Relaxed structures from a DFT study of CHOH adsorbed on W(110)

They can include metastable forms and reference structures, such as a clean host or a free molecule. Learned potentials proposed many of the starting structures, and made any amorphous part.

A slab (CH2OW64), relaxed in rev-vdW-DF2 with the first 32 atoms held:
68
Lattice="10.9878 0 0 -3.6626 10.3594 0 0 0 22.5" pbc="T T F"
W 0 0 6
W 2.747 0 6
W 5.494 0 6
W 8.241 0 6
W -0.916 2.59 6
W 1.831 2.59 6
W 4.578 2.59 6
W 7.325 2.59 6
W -1.831 5.18 6
W 0.916 5.18 6
W 3.663 5.18 6
W 6.41 5.18 6
W -2.747 7.769 6
W 0 7.769 6
W 2.747 7.769 6
W 5.494 7.769 6
W 0.916 1.295 8.243
W 3.663 1.295 8.243
W 6.41 1.295 8.243
W 9.156 1.295 8.243
W 0 3.885 8.243
W 2.747 3.885 8.243
W 5.494 3.885 8.243
W 8.241 3.885 8.243
W -0.916 6.475 8.243
W 1.831 6.475 8.243
W 4.578 6.475 8.243
W 7.325 6.475 8.243
W -1.831 9.064 8.243
W 0.916 9.064 8.243
W 3.663 9.064 8.243
W 6.41 9.064 8.243
W 0.019 0.011 10.463
W 2.753 0 10.486
W -0.916 2.591 10.49
W 1.836 2.595 10.493
W 4.582 2.586 10.489
W 7.324 2.588 10.489
W -1.832 5.181 10.49
W 0.915 5.179 10.491
W 3.667 5.17 10.482
W 6.408 5.178 10.489
W -0.001 7.77 10.486
W 2.746 7.76 10.479
W 5.486 7.778 10.502
W 8.235 7.779 10.496
W 1.84 10.353 10.488
W 4.593 10.353 10.501
W 0.913 1.275 12.648
W 6.411 1.315 12.646
W 9.162 1.303 12.649
W 1.812 6.467 12.644
W 0.909 9.06 12.647
W 3.667 1.292 12.655
W 0.003 3.875 12.661
W 2.758 3.884 12.652
W 5.498 3.894 12.661
W 8.247 3.883 12.666
W 7.374 6.441 12.65
W -0.908 6.466 12.662
W 4.579 6.466 12.676
W -1.833 9.057 12.66
W 3.62 9.066 12.705
W 6.433 9.067 12.737
C 5.102 8.176 14.163
H 5.239 7.236 14.761
O 4.055 8.954 14.9
H 4.451 9.825 15.118

A slab (CH2OW64), relaxed in rev-vdW-DF2 with the first 32 atoms held:
68
Lattice="10.9878 0 0 -3.6626 10.3594 0 0 0 22.5" pbc="T T F"
W 0 0 6
W 2.747 0 6
W 5.494 0 6
W 8.241 0 6
W -0.916 2.59 6
W 1.831 2.59 6
W 4.578 2.59 6
W 7.325 2.59 6
W -1.831 5.18 6
W 0.916 5.18 6
W 3.663 5.18 6
W 6.41 5.18 6
W -2.747 7.769 6
W 0 7.769 6
W 2.747 7.769 6
W 5.494 7.769 6
W 0.916 1.295 8.243
W 3.663 1.295 8.243
W 6.41 1.295 8.243
W 9.156 1.295 8.243
W 0 3.885 8.243
W 2.747 3.885 8.243
W 5.494 3.885 8.243
W 8.241 3.885 8.243
W -0.916 6.475 8.243
W 1.831 6.475 8.243
W 4.578 6.475 8.243
W 7.325 6.475 8.243
W -1.831 9.064 8.243
W 0.916 9.064 8.243
W 3.663 9.064 8.243
W 6.41 9.064 8.243
W -0.003 0.013 10.474
W 2.744 -0.001 10.492
W 5.492 -0.001 10.487
W 8.247 -0.001 10.486
W 1.828 2.593 10.488
W 4.563 2.587 10.474
W 7.317 2.591 10.49
W 10.07 2.592 10.48
W -1.831 5.186 10.489
W 0.915 5.179 10.485
W 3.66 5.176 10.495
W 6.409 5.181 10.521
W -0.004 7.769 10.487
W 2.745 7.767 10.486
W 5.501 7.771 10.514
W 8.23 7.782 10.484
W 0.901 1.291 12.65
W 3.649 1.317 12.648
W 6.403 1.296 12.641
W -0.001 3.888 12.65
W -0.919 6.481 12.64
W -1.839 9.069 12.638
W 3.595 9.101 12.644
W 9.148 1.277 12.651
W 2.748 3.897 12.66
W 5.478 3.877 12.711
W 8.284 3.852 12.699
W 1.841 6.482 12.659
W 4.484 6.521 12.7
W 7.371 6.451 12.728
W 0.897 9.072 12.66
W 6.389 9.097 12.7
C 6.874 4.774 13.977
O 6.035 7.447 14.098
H 6.744 4.877 15.068
H 6.092 7.401 15.071

A slab (CH2OW64), relaxed in rev-vdW-DF2 with the first 32 atoms held:
68
Lattice="10.9878 0 0 -3.6626 10.3594 0 0 0 22.5" pbc="T T F"
W 0 0 6
W 2.747 0 6
W 5.494 0 6
W 8.241 0 6
W -0.916 2.59 6
W 1.831 2.59 6
W 4.578 2.59 6
W 7.325 2.59 6
W -1.831 5.18 6
W 0.916 5.18 6
W 3.663 5.18 6
W 6.41 5.18 6
W -2.747 7.769 6
W 0 7.769 6
W 2.747 7.769 6
W 5.494 7.769 6
W 0.916 1.295 8.243
W 3.663 1.295 8.243
W 6.41 1.295 8.243
W 9.156 1.295 8.243
W 0 3.885 8.243
W 2.747 3.885 8.243
W 5.494 3.885 8.243
W 8.241 3.885 8.243
W -0.916 6.475 8.243
W 1.831 6.475 8.243
W 4.578 6.475 8.243
W 7.325 6.475 8.243
W -1.831 9.064 8.243
W 0.916 9.064 8.243
W 3.663 9.064 8.243
W 6.41 9.064 8.243
W 2.749 0 10.484
W 5.495 0.002 10.495
W -0.916 2.593 10.502
W 1.825 2.599 10.493
W 4.58 2.591 10.484
W 7.334 2.574 10.497
W -1.823 5.176 10.494
W 0.919 5.182 10.483
W 3.665 5.178 10.49
W 6.41 5.179 10.481
W 0.001 7.769 10.49
W 2.744 7.764 10.495
W 5.496 7.764 10.488
W 8.24 7.769 10.484
W 4.578 10.337 10.465
W 7.314 10.358 10.493
W 0.962 1.244 12.631
W 6.402 1.297 12.648
W 2.753 3.881 12.647
W -0.913 6.484 12.649
W 3.681 9.076 12.647
W 3.664 1.296 12.662
W 9.187 1.287 12.75
W -0.001 3.883 12.747
W 5.503 3.884 12.653
W 8.216 3.932 12.664
W 1.836 6.468 12.653
W 4.584 6.477 12.655
W 7.324 6.484 12.656
W -1.821 9.055 12.66
W 0.923 9.061 12.658
W 6.419 9.066 12.664
C 9.367 2.809 14.207
H 8.534 3.223 14.838
O -0.381 3.349 14.861
H 0.18 2.59 15.127

A slab (CH2OW64), relaxed in rev-vdW-DF2 with the first 32 atoms held:
68
Lattice="10.9878 0 0 -3.6626 10.3594 0 0 0 22.5" pbc="T T F"
W 0 0 6
W 2.747 0 6
W 5.494 0 6
W 8.241 0 6
W -0.916 2.59 6
W 1.831 2.59 6
W 4.578 2.59 6
W 7.325 2.59 6
W -1.831 5.18 6
W 0.916 5.18 6
W 3.663 5.18 6
W 6.41 5.18 6
W -2.747 7.769 6
W 0 7.769 6
W 2.747 7.769 6
W 5.494 7.769 6
W 0.916 1.295 8.243
W 3.663 1.295 8.243
W 6.41 1.295 8.243
W 9.156 1.295 8.243
W 0 3.885 8.243
W 2.747 3.885 8.243
W 5.494 3.885 8.243
W 8.241 3.885 8.243
W -0.916 6.475 8.243
W 1.831 6.475 8.243
W 4.578 6.475 8.243
W 7.325 6.475 8.243
W -1.831 9.064 8.243
W 0.916 9.064 8.243
W 3.663 9.064 8.243
W 6.41 9.064 8.243
W 5.495 0.009 10.479
W 8.241 -0.001 10.486
W -0.915 2.588 10.49
W 1.833 2.592 10.489
W 4.574 2.6 10.481
W 7.326 2.591 10.491
W -1.831 5.179 10.49
W 0.917 5.181 10.489
W 3.659 5.183 10.489
W 6.405 5.175 10.493
W -0.015 7.776 10.5
W 2.738 7.776 10.488
W 5.488 7.77 10.486
W 8.222 7.759 10.462
W -3.657 10.35 10.496
W -0.908 10.351 10.502
W 6.428 1.302 12.644
W -0.922 6.465 12.649
W 1.829 6.455 12.646
W 7.327 6.494 12.648
W 3.669 9.069 12.647
W 0.867 1.328 12.65
W 3.662 1.304 12.675
W 9.149 1.303 12.662
W -0.006 3.886 12.666
W 2.743 3.875 12.661
W 5.482 3.885 12.652
W 8.238 3.894 12.661
W 4.574 6.478 12.655
W -1.855 9.062 12.735
W 0.957 9.062 12.705
W 6.411 9.072 12.66
C -0.526 9.952 14.161
H 3.005 0.539 14.755
O 0.521 9.175 14.898
H 0.124 8.304 15.118

A slab (CH2OW64), relaxed in rev-vdW-DF2 with the first 32 atoms held:
68
Lattice="10.9878 0 0 -3.6626 10.3594 0 0 0 22.5" pbc="T T F"
W 0 0 6
W 2.747 0 6
W 5.494 0 6
W 8.241 0 6
W -0.916 2.59 6
W 1.831 2.59 6
W 4.578 2.59 6
W 7.325 2.59 6
W -1.831 5.18 6
W 0.916 5.18 6
W 3.663 5.18 6
W 6.41 5.18 6
W -2.747 7.769 6
W 0 7.769 6
W 2.747 7.769 6
W 5.494 7.769 6
W 0.916 1.295 8.243
W 3.663 1.295 8.243
W 6.41 1.295 8.243
W 9.156 1.295 8.243
W 0 3.885 8.243
W 2.747 3.885 8.243
W 5.494 3.885 8.243
W 8.241 3.885 8.243
W -0.916 6.475 8.243
W 1.831 6.475 8.243
W 4.578 6.475 8.243
W 7.325 6.475 8.243
W -1.831 9.064 8.243
W 0.916 9.064 8.243
W 3.663 9.064 8.243
W 6.41 9.064 8.243
W 2.748 -0.001 10.484
W 5.496 0.001 10.492
W 1.828 2.595 10.491
W 4.579 2.592 10.481
W 7.325 2.582 10.489
W 10.069 2.593 10.502
W -1.823 5.173 10.498
W 0.924 5.177 10.485
W 3.663 5.18 10.488
W 6.411 5.181 10.485
W 0.001 7.769 10.488
W 2.747 7.769 10.496
W 5.496 7.769 10.489
W 8.24 7.768 10.483
W 4.582 10.35 10.479
W 7.322 10.358 10.492
W 0.972 1.249 12.644
W 6.398 1.292 12.634
W -0.916 6.488 12.634
W 3.668 1.295 12.659
W 9.198 1.287 12.697
W 0.037 3.859 12.728
W 2.752 3.883 12.651
W 5.489 3.882 12.657
W 8.172 3.925 12.714
W 1.838 6.475 12.657
W 4.582 6.477 12.657
W 7.326 6.483 12.664
W -1.824 9.054 12.66
W 0.926 9.058 12.658
W 3.67 9.066 12.657
W 6.418 9.067 12.662
C 9.359 2.984 14.151
H 9.154 2.01 14.718
O -0.498 3.607 14.878
H -0.821 4.475 15.202
